Relaxed structures from a DFT study of one He atom on free-standing graphene with a six-atom hole (one ring)

They can include metastable forms, forms that only their symmetry keeps from distorting, and reference structures, such as a clean host or a free molecule. Many lattices were held, and may come from another functional. Learned potentials proposed many of the starting structures, and made any amorphous part.

A sheet (66 C and 1 He atoms), relaxed in r2SCAN+rVV10:
67
Lattice="14.7365 0 0 -7.3683 12.7622 0 0 0 14" pbc="T T F"
C 3.685 0.716 5.531
C 6.146 0.71 5.534
C 8.593 0.71 5.533
C 11.054 0.716 5.53
C 4.919 1.426 5.532
C 7.369 1.419 5.534
C 9.819 1.426 5.532
C 2.532 1.464 5.528
C 12.206 1.464 5.528
C 2.461 2.836 5.527
C 4.915 2.839 5.532
C 7.369 2.842 5.534
C 9.823 2.839 5.532
C 12.277 2.836 5.527
C 0.001 2.926 5.521
C -1.223 3.55 5.525
C 1.225 3.549 5.525
C 6.146 3.55 5.533
C 8.592 3.55 5.533
C 11.045 3.55 5.53
C 3.693 3.55 5.53
C -1.226 4.974 5.528
C 1.227 4.974 5.528
C 3.687 4.969 5.531
C 6.144 4.963 5.533
C 8.594 4.963 5.534
C 11.052 4.969 5.531
C -2.458 5.678 5.531
C 0.001 5.677 5.529
C 2.46 5.678 5.531
C 4.912 5.674 5.533
C 7.369 5.669 5.534
C 9.826 5.675 5.533
C -2.456 7.092 5.533
C 0.001 7.098 5.531
C 2.457 7.092 5.532
C 4.91 7.088 5.533
C 7.369 7.089 5.534
C 9.828 7.088 5.534
C -3.682 7.797 5.534
C -1.224 7.803 5.533
C 1.226 7.803 5.532
C 3.683 7.797 5.533
C 6.142 7.792 5.534
C 8.595 7.793 5.534
C -3.675 9.216 5.534
C -1.223 9.216 5.534
C 1.224 9.216 5.533
C 3.676 9.216 5.533
C 6.145 9.217 5.534
C 8.593 9.217 5.534
C 7.369 9.84 5.534
C -4.908 9.931 5.534
C -2.453 9.927 5.534
C 0.001 9.925 5.534
C 2.454 9.927 5.533
C 4.909 9.93 5.533
C -4.835 11.302 5.533
C -2.449 11.341 5.534
C 0.001 11.347 5.534
C 2.45 11.341 5.533
C 4.836 11.301 5.532
C -3.684 12.051 5.533
C -1.223 12.056 5.534
C 1.224 12.056 5.534
C 3.685 12.051 5.532
He -0.157 1.553 8.479

A sheet (66 C and 1 He atoms), relaxed in r2SCAN+rVV10:
67
Lattice="14.7365 0 0 -7.3683 12.7622 0 0 0 14" pbc="T T F"
C 3.683 0.714 5.773
C 6.144 0.708 5.775
C 8.591 0.708 5.775
C 11.052 0.713 5.773
C 4.918 1.424 5.774
C 7.368 1.417 5.775
C 9.817 1.424 5.774
C 2.532 1.463 5.772
C 12.203 1.461 5.773
C 2.461 2.835 5.773
C 4.914 2.837 5.775
C 7.368 2.84 5.776
C 9.822 2.837 5.775
C 12.277 2.833 5.773
C 0.001 2.924 5.773
C -1.224 3.547 5.774
C 1.225 3.548 5.774
C 3.693 3.549 5.774
C 6.145 3.548 5.776
C 8.591 3.548 5.776
C 11.045 3.547 5.775
C -1.226 4.971 5.775
C 1.227 4.972 5.775
C 3.686 4.968 5.775
C 6.143 4.961 5.776
C 8.593 4.961 5.776
C 11.051 4.967 5.775
C -2.459 5.675 5.775
C 0 5.675 5.775
C 2.459 5.676 5.776
C 4.912 5.673 5.776
C 7.368 5.667 5.776
C 9.825 5.672 5.776
C -2.457 7.089 5.776
C 0 7.096 5.776
C 2.457 7.09 5.776
C 4.91 7.087 5.776
C 7.368 7.087 5.775
C 9.828 7.086 5.775
C -3.682 7.794 5.775
C -1.225 7.801 5.776
C 1.225 7.801 5.776
C 3.683 7.795 5.776
C 6.142 7.791 5.775
C 8.595 7.79 5.774
C -3.676 9.214 5.774
C -1.223 9.214 5.775
C 1.223 9.215 5.776
C 3.676 9.215 5.775
C 6.144 9.216 5.774
C 8.593 9.214 5.773
C 7.369 9.838 5.773
C -4.908 9.928 5.773
C -2.454 9.925 5.774
C 0 9.923 5.776
C 2.454 9.925 5.775
C 4.908 9.929 5.774
C -4.836 11.299 5.772
C -2.45 11.339 5.774
C 0 11.345 5.775
C 2.449 11.339 5.774
C 4.836 11.301 5.774
C -3.685 12.049 5.773
C 3.683 12.048 5.774
C -1.224 12.054 5.775
C 1.223 12.054 5.775
He 7.365 12.753 8.228
